Relaxed structures: Ti2AlC on GaSb(001)

The contact is strained to fit the semiconductor's face, in one or more orientations, and the learned potential PET-MAD chose the terminations. DFT then relaxed each cell, with the semiconductor's middle held.

A periodic cell with two interfaces (Al36C48Ga40Sb35Ti99), relaxed in r2SCAN:
258
Lattice="4.3361 4.3361 0 -13.0083 8.6722 0 4.7705 -0.3169 47.275" pbc="T T T"
Ga -2.168 2.168 0.766
Ga 2.168 2.168 0.766
Ga -6.504 6.504 0.766
Ga -2.168 6.504 0.766
Ga -6.504 10.84 0.766
Sb -2.168 4.336 2.3
Sb 2.168 4.336 2.3
Sb -10.84 8.672 2.3
Sb -6.504 8.672 2.3
Sb -2.168 8.672 2.3
Ga -4.336 4.336 3.833
Ga 0 4.336 3.833
Ga 4.336 4.336 3.833
Ga -8.672 8.672 3.833
Ga -4.336 8.672 3.833
Sb 0 2.168 5.366
Sb -8.672 6.504 5.366
Sb -4.336 6.504 5.366
Sb 0 6.504 5.366
Sb -8.672 10.84 5.366
Ga -2.11 2.964 6.818
Ga -2.156 5.683 6.795
Ga -6.507 10.853 6.833
Ga 2.133 2.092 6.94
Ga -6.509 6.284 6.928
Ti 0.131 6.322 8.546
Sb -11.655 8.973 8.842
Sb 1.266 3.758 8.941
Sb -5.214 7.983 8.903
Sb -4.637 4.654 8.966
Sb -8.44 8.822 8.991
Ga -1.391 1.68 9.133
Ga -7.474 5.657 9.102
Ga -2.47 6.974 9.064
Ga -1.643 4.316 9.204
Ga -6.234 10.706 9.191
Ti 2.318 2.241 11.271
Ti -0.564 3.005 11.345
Ti -3.417 3.664 11.3
Ti 4.455 4.439 11.273
Ti 1.592 5.174 11.348
Ti -1.264 5.871 11.325
Ti -4.175 6.561 11.254
Ti -7.068 7.333 11.275
Ti -9.989 8.056 11.292
Ti -1.992 8.732 11.296
Ti -4.893 9.509 11.29
Ti -7.808 10.212 11.357
C 0.65 1.764 12.429
C 2.798 3.929 12.441
C -5.861 6.105 12.413
C -8.758 6.848 12.424
C -3.696 8.268 12.414
C -6.586 9.01 12.44
C -2.233 2.495 12.501
C -0.076 4.666 12.493
C -2.968 5.375 12.451
C -0.788 7.55 12.465
C -9.494 9.72 12.46
C -7.326 11.909 12.454
Ti 1.84 0.563 13.619
Ti 4.006 2.735 13.613
Ti 1.133 3.443 13.626
Ti -4.657 4.904 13.605
Ti 3.307 5.609 13.632
Ti 0.408 6.349 13.65
Ti -2.498 7.066 13.608
Ti -5.374 7.787 13.59
Ti -8.271 8.506 13.61
Ti -3.21 9.961 13.59
Ti -6.096 10.693 13.614
Ti -1.76 4.18 13.651
Al 2.354 2.224 15.903
Al -0.537 2.947 15.908
Al -3.433 3.681 15.909
Al 4.522 4.387 15.905
Al 1.632 5.114 15.907
Al -1.269 5.846 15.91
Al -4.157 6.567 15.891
Al -7.042 7.281 15.886
Al -9.932 8.011 15.896
Al -1.987 8.735 15.889
Al -4.871 9.45 15.885
Al -7.764 10.176 15.894
Ti 1.843 0.56 18.19
Ti 4.012 2.728 18.193
Ti 1.122 3.451 18.195
Ti -1.77 4.174 18.193
Ti -4.661 4.898 18.19
Ti 3.29 5.618 18.195
Ti 0.398 6.342 18.191
Ti -2.494 7.066 18.19
Ti -5.384 7.788 18.186
Ti -8.274 8.51 18.188
Ti -3.216 9.956 18.188
Ti -6.106 10.679 18.187
C -2.98 5.383 19.348
C -5.871 6.106 19.345
C -0.812 7.551 19.348
C -3.704 8.274 19.346
C -6.593 8.996 19.345
C -9.483 9.717 19.348
C -4.425 11.164 19.345
C -7.314 11.886 19.348
C 0.635 1.768 19.351
C 2.803 3.936 19.352
C -0.089 4.66 19.351
C 2.079 6.828 19.351
Ti 2.316 2.253 20.508
Ti -0.575 2.977 20.508
Ti -3.468 3.701 20.507
Ti 4.485 4.421 20.509
Ti 1.593 5.146 20.508
Ti -1.299 5.87 20.508
Ti -4.191 6.592 20.505
Ti -7.08 7.314 20.504
Ti -9.97 8.035 20.505
Ti -2.022 8.76 20.505
Ti -4.913 9.482 20.504
Ti -7.801 10.203 20.506
Al 1.807 0.59 22.801
Al 3.975 2.757 22.801
Al 1.084 3.48 22.8
Al -1.809 4.205 22.799
Al -4.702 4.929 22.799
Al 3.252 5.649 22.8
Al 0.359 6.372 22.799
Al -2.533 7.097 22.799
Al -5.425 7.821 22.8
Al -8.313 8.54 22.801
Al -3.256 9.988 22.8
Al -6.145 10.709 22.801
Ti 2.314 2.252 25.092
Ti -0.578 2.976 25.089
Ti 4.482 4.421 25.093
Ti 1.59 5.144 25.089
Ti -1.303 5.869 25.089
Ti -4.197 6.593 25.093
Ti -7.085 7.315 25.097
Ti 0.864 8.036 25.089
Ti -2.028 8.761 25.094
Ti -4.918 9.482 25.098
Ti -7.805 10.202 25.097
Ti -5.637 12.371 25.097
C 0.632 1.767 26.25
C 2.8 3.935 26.249
C -0.092 4.659 26.246
C -2.986 5.383 26.247
C 2.076 6.827 26.245
C -0.818 7.551 26.248
C 3.522 1.044 26.254
C 5.69 3.213 26.254
C -5.878 6.106 26.254
C -3.71 8.274 26.254
C -6.598 8.995 26.259
C -4.43 11.163 26.258
Ti 1.841 0.559 27.411
Ti 4.008 2.727 27.41
Ti 1.118 3.45 27.405
Ti -1.775 4.174 27.402
Ti -4.668 4.898 27.406
Ti 3.285 5.619 27.403
Ti 0.393 6.342 27.403
Ti -2.5 7.065 27.405
Ti -5.39 7.787 27.416
Ti -8.28 8.509 27.417
Ti -3.222 9.955 27.415
Ti -6.112 10.677 27.417
Al 2.362 2.209 29.701
Al -0.546 2.954 29.679
Al 4.527 4.384 29.703
Al 1.624 5.12 29.679
Al -1.283 5.85 29.68
Al -4.17 6.567 29.709
Al -7.058 7.284 29.72
Al 0.886 8.024 29.68
Al -2 8.732 29.709
Al -4.889 9.452 29.72
Al -7.769 10.169 29.719
Al -5.605 12.337 29.719
Ti 1.132 3.447 31.935
Ti -1.793 4.186 31.93
Ti 3.297 5.618 31.949
Ti 0.385 6.361 31.932
Ti 4.018 2.725 32.006
Ti 6.188 4.895 32.005
Ti -2.511 7.062 31.996
Ti -5.398 7.78 32.014
Ti -8.287 8.511 32.023
Ti -0.339 9.238 31.998
Ti -3.23 9.954 32.009
Ti -6.119 10.678 32.024
C -0.093 4.666 33.049
C 0.634 1.787 33.128
C 2.8 3.957 33.124
C 2.07 6.837 33.075
C -0.812 7.542 33.143
C 3.514 1.059 33.198
C 5.685 3.225 33.196
C -2.982 5.375 33.152
C -5.878 6.096 33.187
C -3.716 8.262 33.174
C -6.611 8.994 33.191
C -4.44 11.159 33.184
Ti -0.599 3.021 34.208
Ti 1.561 5.169 34.214
Ti 2.299 2.305 34.301
Ti 4.467 4.47 34.309
Ti -1.255 5.826 34.272
Ti -4.18 6.573 34.339
Ti -7.099 7.303 34.335
Ti 0.891 8.013 34.308
Ti -2.029 8.736 34.297
Ti -4.919 9.467 34.319
Ti 5.197 1.547 34.354
Ti 7.366 3.705 34.351
Ga 0.857 3.739 36.363
Sb 3.045 5.805 36.513
Ga -8.281 8.428 36.548
Ga 3.931 2.904 36.558
Ga -5.595 7.717 36.612
Ga -3.274 9.966 36.56
Sb 6.296 5.133 36.702
Sb -2.319 6.941 36.672
Sb -0.329 9.158 36.674
Sb -6.139 10.607 36.715
Ti -1.83 4.148 36.809
Ti 0.431 6.373 37.097
Ga -4.141 8.378 38.567
Ga 4.566 3.918 38.738
Ga -0.196 4.008 38.869
Ga -8.182 8.342 38.962
Ga 1.292 8.368 39.098
Sb 0.43 6.149 40.341
Sb 4.735 6.157 40.297
Sb 4.8 1.854 40.439
Sb -3.871 6.241 40.358
Sb -3.928 10.434 40.361
Ga 2.602 1.851 41.909
Ga -1.734 6.187 41.909
Ga 2.602 6.187 41.909
Ga -6.07 10.523 41.909
Ga -1.734 10.523 41.909
Sb -1.734 4.019 43.442
Sb 2.602 4.019 43.442
Sb 6.938 4.019 43.442
Sb -6.07 8.355 43.442
Sb -1.734 8.355 43.442
Ga 0.434 4.019 44.975
Ga 4.77 4.019 44.975
Ga -8.238 8.355 44.975
Ga -3.902 8.355 44.975
Ga 0.434 8.355 44.975
Sb 4.77 1.851 46.508
Sb -3.902 6.187 46.508
Sb 0.434 6.187 46.508
Sb 4.77 6.187 46.508
Sb -3.902 10.523 46.508

A periodic cell with two interfaces (Al42C56Ga51Sb51Ti112), relaxed in r2SCAN:
312
Lattice="4.3361 4.3361 0 -13.0083 13.0083 0 -7.4273 3.8371 50.3828" pbc="T T T"
Ga -2.168 2.168 0.766
Ga -6.504 6.504 0.766
Ga -2.168 6.504 0.766
Ga -10.84 10.84 0.766
Ga -6.504 10.84 0.766
Ga -10.84 15.176 0.766
Sb -2.168 4.336 2.3
Sb 2.168 4.336 2.3
Sb -6.504 8.672 2.3
Sb -2.168 8.672 2.3
Sb -10.84 13.008 2.3
Sb -6.504 13.008 2.3
Ga -4.336 4.336 3.833
Ga 0 4.336 3.833
Ga -8.672 8.672 3.833
Ga -4.336 8.672 3.833
Ga -13.008 13.008 3.833
Ga -8.672 13.008 3.833
Sb 0 2.168 5.366
Sb -4.336 6.504 5.366
Sb 0 6.504 5.366
Sb -8.672 10.84 5.366
Sb -4.336 10.84 5.366
Sb -8.672 15.176 5.366
Ga -2.128 2.212 6.901
Ga -2.215 6.445 6.91
Ga -6.496 6.518 6.924
Ga -10.881 10.815 6.864
Ga -6.462 10.871 6.895
Ga -10.828 15.206 6.922
Sb -2.143 8.628 8.436
Sb -10.829 12.976 8.369
Sb -2.138 4.321 8.537
Sb 2.207 4.402 8.454
Sb -6.511 8.727 8.484
Sb -6.527 13.031 8.45
Ga 0 7.531 9.617
Ga -8.717 9.839 9.593
Ga 0.067 5.026 9.917
Ga -8.722 12.406 9.878
Ga -4.297 8.902 9.958
Ga -12.935 13.22 9.977
Sb -10.047 15.866 12.081
Sb -6.261 7.08 12.228
Sb -8.92 8.675 12.165
Sb -6.73 10.895 12.195
Sb -10.979 11.124 12.231
Ga -12.184 13.977 12.228
Sb -1.723 2.344 12.298
Ga 0.312 4.493 12.323
Sb -3.189 6.279 12.286
Sb -0.509 7.856 12.345
Ga -8.723 13.216 12.255
Ga -4.093 9.365 12.365
Ti -7.313 8.791 14.538
Ti -10.774 12.807 14.526
Ti -8.595 14.962 14.52
Ti -11.426 15.902 14.539
Ti -1.164 3.843 14.627
Ti 0.987 6.022 14.596
Ti -4.56 7.817 14.588
Ti -10.164 9.71 14.563
Ti -2.391 9.99 14.594
Ti -5.157 10.941 14.56
Ti -8 11.883 14.563
Ti -13.592 13.73 14.555
Ti -3.925 4.767 14.668
Ti -1.766 6.914 14.665
C 0.498 4.244 15.746
C -5.073 6.091 15.747
C -7.836 7.031 15.691
C -2.904 8.25 15.743
C -5.676 9.201 15.694
C -8.483 10.12 15.667
C -11.283 11.057 15.703
C -6.316 12.287 15.673
C -9.119 13.227 15.702
C -11.915 14.141 15.683
C -9.745 16.298 15.676
C -1.678 2.073 15.752
C -2.278 5.176 15.784
C -0.11 7.347 15.8
Ti -8.986 8.375 16.834
Ti -6.825 10.546 16.841
Ti -9.62 11.467 16.845
Ti -12.416 12.39 16.829
Ti -7.451 13.638 16.844
Ti -10.247 14.56 16.829
Ti -2.781 3.408 16.919
Ti -0.61 5.581 16.917
Ti -3.418 6.519 16.919
Ti -6.2 7.458 16.867
Ti -1.253 8.683 16.912
Ti -4.034 9.619 16.869
Ti -13.012 15.484 16.868
Ti -10.846 17.649 16.861
Al -7.283 8.841 19.129
Al -10.069 9.754 19.124
Al -5.12 11.011 19.13
Al -7.904 11.927 19.126
Al -10.696 12.857 19.124
Al -13.469 13.78 19.142
Al -8.525 15.022 19.125
Al -11.302 15.944 19.142
Al -1.072 3.867 19.17
Al -3.871 4.806 19.172
Al -6.663 5.758 19.153
Al 1.095 6.034 19.168
Al -1.703 6.975 19.172
Al -4.492 7.924 19.153
Ti -2.789 3.422 21.437
Ti -5.577 4.356 21.434
Ti -0.621 5.591 21.438
Ti -3.408 6.522 21.433
Ti -6.196 7.455 21.427
Ti -8.984 8.38 21.418
Ti -4.028 9.623 21.426
Ti -6.817 10.549 21.418
Ti -9.605 11.476 21.415
Ti -12.392 12.403 21.422
Ti -7.437 13.643 21.415
Ti -10.225 14.571 21.422
Ti -13.01 15.499 21.432
Ti -10.843 17.667 21.432
C -4.449 3.007 22.583
C -2.281 5.175 22.583
C -5.069 6.107 22.579
C -7.857 7.038 22.571
C -2.902 8.275 22.578
C -5.689 9.206 22.57
C -8.478 10.132 22.564
C -11.264 11.058 22.564
C -6.309 12.3 22.564
C -9.095 13.226 22.564
C -11.882 14.152 22.573
C -14.669 15.082 22.581
C -9.714 16.32 22.573
C -12.501 17.25 22.581
Ti -3.941 4.76 23.729
Ti -6.731 5.692 23.725
Ti -1.774 6.928 23.729
Ti -4.562 7.86 23.724
Ti -7.35 8.789 23.718
Ti -10.136 9.714 23.714
Ti -5.182 10.957 23.718
Ti -7.969 11.882 23.714
Ti -10.753 12.807 23.718
Ti -13.54 13.735 23.725
Ti -16.329 14.666 23.731
Ti -8.586 14.975 23.718
Ti -11.372 15.903 23.725
Ti -14.161 16.835 23.73
Al -2.859 3.369 26.008
Al -5.649 4.302 26.004
Al -0.691 5.537 26.008
Al -3.481 6.471 26.004
Al -6.271 7.404 26
Al -9.058 8.334 25.999
Al -4.103 9.572 26.001
Al -6.891 10.502 25.999
Al -9.676 11.427 26.002
Al -12.46 12.351 26.006
Al -7.508 13.594 26.001
Al -10.292 14.52 26.006
Al -13.078 15.445 26.009
Al -10.91 17.614 26.009
Ti -3.936 4.758 28.281
Ti -6.727 5.69 28.277
Ti -1.768 6.926 28.281
Ti -4.558 7.858 28.277
Ti -7.349 8.791 28.278
Ti -10.137 9.72 28.285
Ti -5.181 10.959 28.278
Ti -7.969 11.888 28.285
Ti -10.753 12.815 28.292
Ti -13.537 13.74 28.293
Ti -16.323 14.668 28.288
Ti -8.585 14.983 28.292
Ti -11.369 15.908 28.293
Ti -14.155 16.836 28.288
C -4.444 3.007 29.432
C -2.276 5.175 29.432
C -5.066 6.106 29.425
C -7.856 7.038 29.424
C -2.899 8.274 29.425
C -5.688 9.206 29.424
C -8.476 10.137 29.431
C -11.262 11.065 29.44
C -14.046 11.991 29.444
C -6.308 12.305 29.431
C -9.094 13.233 29.44
C -11.878 14.16 29.445
C -14.664 15.086 29.44
C -12.496 17.254 29.441
Ti -5.574 4.355 30.572
Ti -3.407 6.523 30.573
Ti -6.196 7.454 30.569
Ti -8.983 8.385 30.575
Ti -4.028 9.622 30.571
Ti -6.815 10.553 30.574
Ti -9.601 11.482 30.586
Ti -12.387 12.411 30.593
Ti -15.173 13.337 30.59
Ti -7.433 13.65 30.586
Ti -10.217 14.578 30.593
Ti -13.006 15.505 30.59
Ti -15.793 16.432 30.582
Ti -13.625 18.601 30.582
Al -3.86 4.794 32.844
Al -6.656 5.741 32.834
Al -1.687 6.97 32.845
Al -4.497 7.905 32.835
Al -7.283 8.842 32.845
Al -5.113 11.014 32.845
Al -10.069 9.771 32.866
Al -12.848 10.715 32.886
Al -7.901 11.944 32.866
Al -10.682 12.879 32.886
Al -13.467 13.799 32.892
Al -16.245 14.711 32.871
Al -11.297 15.967 32.892
Al -14.078 16.881 32.87
Ti -5.574 4.348 35.094
Ti -3.42 6.515 35.091
Ti -6.212 7.439 35.098
Ti -8.993 8.379 35.12
Ti -4.043 9.613 35.092
Ti -6.824 10.54 35.12
Ti -9.615 11.468 35.149
Ti -15.792 16.429 35.131
Ti -13.614 18.604 35.133
Ti -11.768 9.314 35.152
Ti -12.381 12.417 35.178
Ti -15.171 13.351 35.188
Ti -10.215 14.591 35.178
Ti -13.001 15.519 35.183
C -5.089 6.098 36.224
C -2.92 8.275 36.205
C -5.69 9.183 36.238
C -7.867 7.022 36.271
C -8.475 10.108 36.292
C -11.253 11.05 36.329
C -6.301 12.284 36.276
C -9.091 13.223 36.317
C -11.862 14.18 36.339
C -14.672 15.101 36.341
C -17.461 16.031 36.275
C -12.502 17.279 36.338
C -15.293 18.202 36.256
C -14.036 12.008 36.354
Ti -3.942 4.78 37.392
Ti -6.737 5.643 37.382
Ti -1.799 6.957 37.368
Ti -4.561 7.835 37.383
Ti -7.33 8.76 37.387
Ti -10.122 9.686 37.446
Ti -5.187 10.928 37.385
Ti -7.97 11.864 37.389
Ti -14.19 16.878 37.443
Ti -12.91 10.634 37.467
Ti -10.747 12.809 37.459
Ti -13.517 13.779 37.471
Ti -16.362 14.709 37.478
Ti -11.366 15.941 37.485
Ga -11.66 8.977 39.6
Ga -12.491 12.297 39.633
Sb -5.181 5.991 39.705
Sb -8.853 8.001 39.701
Ga -2.95 8.159 39.66
Sb -5.672 9.248 39.726
Ga -16.207 16.514 39.696
Sb -14.149 18.643 39.702
Sb -9.488 11.28 39.78
Sb -10.253 14.499 39.792
Ga -13.007 15.913 39.767
Sb -14.998 13.771 39.861
Ga -7.26 8.191 41.941
Ga -7.387 12.634 41.93
Ga -6.52 3.757 42.029
Ga -11.967 12.506 41.992
Ga -12.205 16.826 41.953
Ga -16.967 16.791 42.059
Sb -7.387 5.942 43.415
Sb -7.431 10.415 43.407
Sb -16.101 18.965 43.44
Sb -11.771 10.377 43.536
Sb -16.155 14.658 43.487
Sb -11.74 14.677 43.484
Ga -5.259 6.005 45.017
Ga -9.595 10.341 45.017
Ga -5.259 10.341 45.017
Ga -13.931 14.677 45.017
Ga -9.595 14.677 45.017
Ga -13.931 19.013 45.017
Sb -9.595 8.173 46.55
Sb -5.259 8.173 46.55
Sb -13.931 12.509 46.55
Sb -9.595 12.509 46.55
Sb -18.267 16.845 46.55
Sb -13.931 16.845 46.55
Ga -7.427 8.173 48.083
Ga -3.091 8.173 48.083
Ga -11.763 12.509 48.083
Ga -7.427 12.509 48.083
Ga -16.099 16.845 48.083
Ga -11.763 16.845 48.083
Sb -7.427 6.005 49.616
Sb -11.763 10.341 49.616
Sb -7.427 10.341 49.616
Sb -16.099 14.677 49.616
Sb -11.763 14.677 49.616
Sb -16.099 19.013 49.616
